Relaxed structures: amorphous Si36Sc28Al26Ti10 oxynitride with 25% N

A learned potential made each cell by melting and quenching, and set its density. DFT then relaxed only the atoms.

A cell of the glass (Al9N12O37Sc9Si11Ti3), relaxed in r2SCAN:
81
Lattice="9.9554 0 0 0 9.9554 0 0 0 9.9554" pbc="T T T"
O 3.564 0.214 0.104
O 6.915 3.64 0.528
O 2.54 7.348 0.463
Si 8.676 8.111 0.746
O 5.983 0.82 0.831
Si 1.203 6.44 0.888
O 8.448 1.438 1.005
N 2.589 2.629 1.147
O 4.811 5.034 1.334
Si 2.822 0.93 1.426
O 1.4 0.129 1.477
N 0.012 7.385 1.711
O 7.767 8.979 1.794
O 1.906 5.386 2.016
Al 6.291 4.328 2.091
Ti 5.648 9.759 2.171
Sc 3.742 6.537 2.27
O 5.392 7.84 2.446
Al 8.312 0.731 2.585
Al 2.159 3.678 2.597
N 3.896 0.483 2.725
O 7.193 5.787 2.718
Al 0.874 8.749 2.761
O 2.594 8.194 3.196
O 9.682 0.033 3.354
N 8.206 2.398 3.528
O 0.965 2.792 3.543
Si 6.123 6.79 3.519
O 6.605 0.559 3.628
N 5.71 3.394 3.606
Sc 8.999 6.507 3.765
N 4.757 5.945 4.002
Si 3.335 9.457 4.021
O 3.123 3.737 4.073
Si 6.701 2.211 4.246
Si 9.503 3.056 4.293
O 0.251 7.831 4.418
Si 4.615 4.339 4.526
O 7.155 7.555 4.53
N 9.396 4.698 4.779
N 2.14 0.121 5.082
O 4.505 8.943 5.055
Sc 0.044 9.699 5.283
Sc 2.154 2.284 5.445
O 9.804 2.01 5.666
Sc 6.465 9.054 5.774
N 6.552 2.024 5.96
N 4.508 4.123 6.233
Si 9.771 4.758 6.433
O 8.294 9.773 6.368
Ti 2.512 8.506 6.48
O 3.781 1.657 6.595
O 1.423 4.239 6.6
O 2.884 6.76 6.666
Al 8.26 1.944 6.827
Si 5.149 2.612 6.834
Al 3.018 5.043 7
O 0.809 8.717 7.039
O 8.762 3.73 7.275
O 9.382 6.119 7.254
O 6.755 7.953 7.463
Sc 8.922 8.089 7.781
O 3.454 9.25 7.886
Al 3.651 1.124 8.389
O 6.292 5.462 8.445
O 8.157 1.488 8.508
N 5.263 2.292 8.545
O 1.959 1.819 8.595
O 3.139 4.566 8.716
Si 6.43 7.043 8.811
Sc 8.662 4.91 9.061
Sc 5.059 4.258 9.425
Ti 1.79 3.417 9.504
O 5.118 7.649 9.541
Al 3.589 8.448 9.483
O 9.417 9.057 9.541
O 0.615 5.579 9.65
N 7.93 6.994 9.648
Sc 9.863 1.125 9.722
O 0.009 3.232 9.688
Al 7 1.918 9.816

A cell of the glass (Al8N12O36Sc8Si12Ti3), relaxed in r2SCAN:
79
Lattice="9.9045 0 0 0 9.9045 0 0 0 9.9045" pbc="T T T"
Sc 8.528 9.151 0.059
O 4.954 0.838 0.357
Al 3.018 1.302 0.449
N 6.627 8.182 0.448
O 9.626 1.241 0.511
Si 3.433 4.458 0.688
Sc 0.613 6.278 0.959
O 4.634 5.509 1.13
O 3.775 2.917 1.199
O 7.719 3.27 1.153
Sc 6.871 5.183 1.373
O 2.133 7.789 1.399
Al 5.708 9.437 1.394
N 2.016 4.887 1.484
Si 0.281 0.782 1.998
N 2.008 0.772 1.972
O 8.79 5.994 1.957
O 9.448 9.166 2.069
O 6.899 0.623 2.192
Al 4.662 6.676 2.57
Al 2.597 9.048 2.641
Ti 7.426 2.274 2.73
N 4.531 8.606 2.66
O 9.223 1.511 3.153
Ti 4.066 2.385 3.164
Si 2.177 4.947 3.179
O 6.135 5.919 3.151
N 5.866 3.139 3.333
Si 9.103 5.811 3.621
O 3.317 6.146 3.578
N 2.784 3.537 3.943
N 0.876 5.765 3.868
Sc 8.409 9.193 3.896
O 8.212 4.49 3.964
N 4.309 0.908 4.324
N 1.779 8.743 4.277
Si 4.957 9.197 4.318
O 8.575 7.146 4.44
Al 6.498 4.585 4.493
O 6.569 9.291 4.573
Ti 2.264 7.119 5.001
O 1.175 1.505 5.278
N 4.274 8.047 5.448
Al 2.034 2.962 5.516
Si 1.179 9.832 5.532
O 9.494 9.32 5.657
O 6.571 3.309 5.885
O 6.073 5.729 5.918
Sc 5.202 1.855 6.037
Si 4.883 6.732 6.344
O 3.467 5.929 6.531
O 1.113 6.887 6.503
Sc 9.072 7.384 6.476
O 3.476 2.786 6.68
O 2.05 9.51 6.837
O 8.738 5.325 6.905
N 1.365 3.991 7.042
N 5.207 0.533 7.542
Sc 6.947 4.299 7.553
Sc 3.763 9.035 7.6
Al 2.12 5.942 7.741
Si 9.816 4.501 7.796
O 5.352 7.375 7.832
Si 2.623 3.256 7.997
O 7.966 7.917 8.13
O 8.809 3.382 8.437
O 5.947 2.913 8.653
O 2.715 7.276 8.741
Si 5.831 1.297 8.878
O 3.257 4.517 8.912
O 0.606 5.5 8.906
Si 6.648 7.311 8.905
O 2.253 2.145 9.035
O 7.417 0.92 9.23
O 6.865 5.703 9.223
O 2.876 9.61 9.487
O 0.387 8.182 9.566
Al 8.416 2.298 9.739
Si 1.99 8.315 9.744

A cell of the glass (Al8N12O37Sc10Si11Ti3), relaxed in r2SCAN:
81
Lattice="9.9681 0 0 0 9.9681 0 0 0 9.9681" pbc="T T T"
Sc 7.983 8.462 0.037
N 3.187 9.516 0.087
O 1.205 1.527 0.311
N 5.986 4.475 0.277
Si 9.595 1.235 0.358
O 4.737 7.177 0.429
O 0.704 4.992 0.484
Sc 5.459 0.716 0.625
N 3.938 2.057 0.864
Al 4.421 5.495 1.045
Ti 9.302 5.709 1.362
O 9.233 7.599 1.508
O 7.003 9.535 1.609
Si 6.427 3.854 1.833
O 9.184 0.992 1.918
N 6.542 2.163 1.986
O 2.898 6.208 1.986
Sc 3.578 8.22 1.992
O 7.874 4.658 2.293
Si 7.625 0.956 2.386
N 5.022 4.459 2.637
Sc 3.983 2.516 2.95
O 5.178 7.286 3.003
Al 9.956 7.68 3.137
O 4.509 9.77 3.095
N 2.312 3.842 3.235
Si 2.011 5.471 3.19
N 0.311 5.829 3.157
O 1.456 8.626 3.155
O 1.985 1.397 3.664
Sc 6.589 8.548 3.728
Al 4.673 5.827 3.823
O 7.639 0.521 3.93
Sc 8.65 4.624 4.231
O 8.503 7.836 4.156
Si 1.469 2.831 4.251
O 9.771 2.978 4.268
O 2.961 6.152 4.444
Al 1.54 9.862 4.421
Si 4.529 0.039 4.789
N 4.774 1.716 4.89
O 7.159 3.367 5.175
Sc 8.696 1.536 5.346
O 5.537 5.815 5.302
O 3.036 9.364 5.261
O 0.207 0.161 5.54
N 5.696 8.983 5.506
O 1.851 2.956 5.806
O 0.757 7.358 5.799
Al 8.992 7.403 5.826
Si 5.954 2.354 5.889
O 8.282 5.765 5.871
Sc 2.614 7.463 5.996
Ti 6.537 5.066 6.502
N 7.05 1.278 6.718
O 8.418 8.668 6.95
O 5.343 3.471 6.969
Al 6.727 9.422 6.965
O 9.557 1.806 7.344
Al 9.807 9.862 7.467
Sc 1.328 2.936 7.596
O 1.442 4.888 7.949
O 3.603 7.814 7.851
O 1.421 9.225 7.902
N 6.094 6.103 8.007
O 7.71 4.095 8.114
Ti 7.82 2.234 8.389
O 2.931 1.997 8.468
Al 5.136 7.494 8.708
O 6.245 8.893 8.677
Si 2.459 8.492 8.879
Sc 4.584 3.215 8.979
O 6.147 1.842 9.129
Si 7.01 5.225 9.128
N 9.003 0.052 9.253
Si 1.843 5.492 9.373
O 1.787 7.126 9.5
O 3.333 4.862 9.7
O 8.106 6.212 9.823
O 8.856 2.619 9.889
Si 2.759 1.227 9.955

A cell of the glass (Al8N12O36Sc8Si11Ti4), relaxed in r2SCAN:
79
Lattice="9.8789 0 0 0 9.8789 0 0 0 9.8789" pbc="T T T"
N 5.443 0.88 0.145
Si 0.95 2.236 0.242
O 5.058 6.958 0.185
Al 3.55 0.941 0.407
Ti 5.391 5.108 0.48
Sc 1.633 8.233 0.605
O 3.409 9.117 0.703
N 7.394 5.615 0.969
N 7.696 8.362 0.976
O 3.498 4.804 1.064
O 2.325 1.909 1.208
Sc 5.392 8.684 1.2
O 0.462 3.379 1.35
O 1.574 6.388 1.336
Ti 8.786 0.003 1.534
N 7.888 1.631 1.485
Si 6.212 1.663 1.478
N 5.856 3.329 1.787
Sc 8.2 3.718 1.845
Si 7.474 6.968 2.05
O 0.751 9.273 1.967
O 5.444 0.64 2.598
Al 2.823 5.747 2.565
Al 1.88 2.904 2.728
O 6.033 7.409 2.826
O 8.645 6.856 3.133
O 3.628 2.638 3.291
Si 5 3.61 3.254
O 4.638 5.193 3.278
O 2.684 0.189 3.543
O 1.893 4.51 3.546
O 8.85 9.7 3.497
Al 0.863 0.063 3.593
O 8.717 3.748 3.688
N 3.137 7.095 3.81
O 0.771 1.928 3.875
Ti 4.188 0.833 4.047
Al 4.937 6.802 4.207
Al 8.908 8.113 4.298
O 5.661 3.142 4.645
Si 9.447 2.808 4.749
O 0.796 8.466 4.667
Si 2.158 7.583 5.044
O 4.893 9.106 4.952
Al 1.859 4.658 5.336
O 8.413 1.827 5.504
O 8.01 7.663 5.678
N 5.531 6.2 5.914
O 1.392 6.302 5.868
O 3.545 1.031 5.953
N 0.439 3.669 6.002
O 3.202 3.924 6.238
Si 4.016 9.361 6.311
Sc 5.234 3.935 6.42
Si 7.137 6.537 6.397
O 7.973 5.106 6.508
N 2.843 8.182 6.508
Sc 2.162 2.203 7.1
O 0.885 0.727 7.206
Ti 7.812 1.727 7.218
Si 9.278 4.389 7.224
N 5.995 2.108 7.378
Al 1.485 7.159 7.539
O 4.951 9.375 7.684
O 8.279 0.128 7.945
Sc 4.722 6.83 8.002
O 6.932 7.034 7.968
O 8.641 3.151 8.073
O 0.08 5.515 8.24
Si 5.135 1.056 8.335
Si 0.006 9.858 8.345
O 3.519 1.47 8.572
O 5.2 4.832 8.598
O 2.716 6.413 8.559
N 0.379 8.188 8.641
O 1.518 3.131 8.878
Sc 8.397 7.02 9.255
Sc 1.884 5.038 9.721
N 0.178 0.801 9.832

A cell of the glass (Al8N13O36Sc9Si12Ti3), relaxed in r2SCAN:
81
Lattice="9.9839 0 0 0 9.9839 0 0 0 9.9839" pbc="T T T"
O 4.247 6.409 0.525
O 2.261 8.164 0.545
O 6.1 4.193 0.636
Si 2.523 6.509 0.591
O 0.159 0.527 0.768
Si 5.761 5.852 0.82
N 5.717 1.267 1.042
O 8.363 3.037 1.157
Sc 8.739 7.553 1.345
Si 5.374 2.9 1.538
O 3.826 3.205 1.511
Al 1.282 9.326 1.572
Al 9.626 1.919 1.792
O 8.988 5.578 1.794
O 1.967 5.91 1.942
O 0.968 3.022 2.046
Si 6.15 0.005 2.24
N 7.429 8.805 2.232
Ti 7.684 4.368 2.388
O 6.26 5.982 2.362
O 2.385 0.33 2.464
O 4.916 8.968 2.747
Sc 2.688 2.353 2.844
N 0.151 8.369 2.757
Sc 0.66 4.808 2.909
O 6.039 3.228 3.014
N 9.297 1.229 3.508
O 6.608 0.781 3.592
Al 3.563 9.706 3.617
Ti 8.621 9.478 3.666
N 8.62 3.88 3.846
Sc 6.199 7.447 3.844
O 4.127 1.327 4.1
O 2.472 3.609 4.395
Al 5.722 2.126 4.496
O 0.259 5.994 4.517
Ti 0.923 7.742 4.514
Si 8.804 2.378 4.636
O 2.685 8.484 4.552
O 7.183 5.974 5.012
O 7.485 8.588 5.015
O 4.738 7.262 5.201
O 9.761 8.882 5.329
O 7.437 1.992 5.585
Sc 8.835 5.079 5.687
O 9.795 2.916 5.8
Si 3.146 3.256 5.839
N 4.895 3.324 5.883
Si 3.403 7.698 6.176
O 1.865 7.004 6.276
Si 8.404 8.301 6.401
Sc 5.942 6.094 6.568
N 2.536 1.945 6.703
O 2.445 4.477 6.87
O 9.349 6.976 6.877
N 3.415 9.126 7.084
Al 7.649 1.364 7.305
O 7.076 7.608 7.285
O 8.399 9.723 7.311
Sc 0.742 2.704 7.504
Si 5.493 3.315 7.496
O 6.844 4.335 7.524
N 4.166 6.646 7.52
Si 2.719 0.567 7.621
Al 0.829 6.146 7.566
O 9.762 4.647 7.828
Si 3.327 5.274 8.047
O 1.17 0.436 8.204
N 6.053 1.846 8.179
N 8.942 1.984 8.501
O 4.396 4.098 8.477
Sc 3.954 8.335 8.918
Al 9.582 0.221 8.998
N 2.055 5.899 9.045
Al 7.151 8.125 8.966
O 3.666 0.728 9.059
Sc 8.199 3.724 9.094
N 5.758 9.16 9.332
Si 5.325 0.79 9.36
O 8.816 8.56 9.54
O 6.892 6.59 9.899

A cell of the glass (Al9N12O37Sc9Si11Ti3), relaxed in r2SCAN:
81
Lattice="9.9554 0 0 0 9.9554 0 0 0 9.9554" pbc="T T T"
Al 5.234 0.688 0.306
O 5.166 6.312 0.299
Sc 8.852 7.174 0.528
Sc 8.684 0.846 0.568
Al 3.502 5.313 0.602
O 1.895 4.392 0.75
Al 6.161 4.969 0.99
Si 4.594 7.75 0.977
Si 1.972 0.548 1.438
N 3.204 1.697 1.382
N 3.103 6.995 1.372
N 8.438 2.851 1.478
O 0.604 1.475 1.576
N 4.641 4.109 1.696
O 9.004 9.048 1.654
O 7.459 5.97 1.753
O 0.4 6.596 1.954
N 5.652 1.129 2.118
Al 1.022 4.926 2.175
Si 4.485 2.441 2.295
O 5.407 8.197 2.326
Si 9.576 2.41 2.604
N 2.051 9.354 2.644
Ti 1.945 7.435 2.715
O 0.445 3.663 3.276
Ti 6.026 9.681 3.303
O 2.13 5.54 3.476
Al 9.141 9.323 3.471
Ti 7.507 6.467 3.628
N 9.078 1.261 3.749
O 7.565 8.448 3.754
O 4.35 2.74 3.944
Sc 4.066 4.779 4.034
Al 2.819 9.712 4.223
O 8.969 5.847 4.339
N 6.042 5.503 4.458
O 4.61 9.803 4.533
O 0.147 8.575 4.767
O 6.82 0.945 4.888
N 2.732 7.999 4.991
Si 8.194 1.834 5.089
Sc 0.849 5.02 5.184
O 2.193 1.023 5.256
O 7.699 3.402 5.284
Sc 5.145 1.679 5.754
Si 6.657 4.599 5.794
O 2.976 4.886 5.789
Si 1.245 8.071 5.853
Sc 4.333 8.45 6.308
O 9.167 1.576 6.419
O 0.849 6.608 6.513
N 5.409 3.816 6.748
O 6.423 8.432 6.685
Si 2.301 0.725 6.849
O 7.33 5.727 6.828
O 3.934 0.404 7.004
O 0.308 4.059 6.958
Al 4.059 5.039 7.159
N 1.554 9.133 7.218
O 6.524 1.525 7.327
O 4.908 6.644 7.381
Si 0.109 2.501 7.477
Si 6.572 6.998 7.528
N 1.687 1.944 7.846
Sc 7.47 9.797 7.89
Al 5.99 2.9 8.296
Sc 0.883 5.617 8.394
O 3.178 4.842 8.711
O 9.148 2.534 8.826
O 7.404 7.511 8.822
Si 0.857 9.045 8.786
O 9.325 9.725 8.796
O 4.704 2.123 9.229
O 0.629 7.485 9.195
Sc 2.792 2.744 9.529
O 6.765 4.027 9.491
O 9.326 5.28 9.601
O 6.913 0.475 9.676
Al 8.501 3.764 9.904
O 1.752 9.823 9.904
O 4.574 9.027 9.954
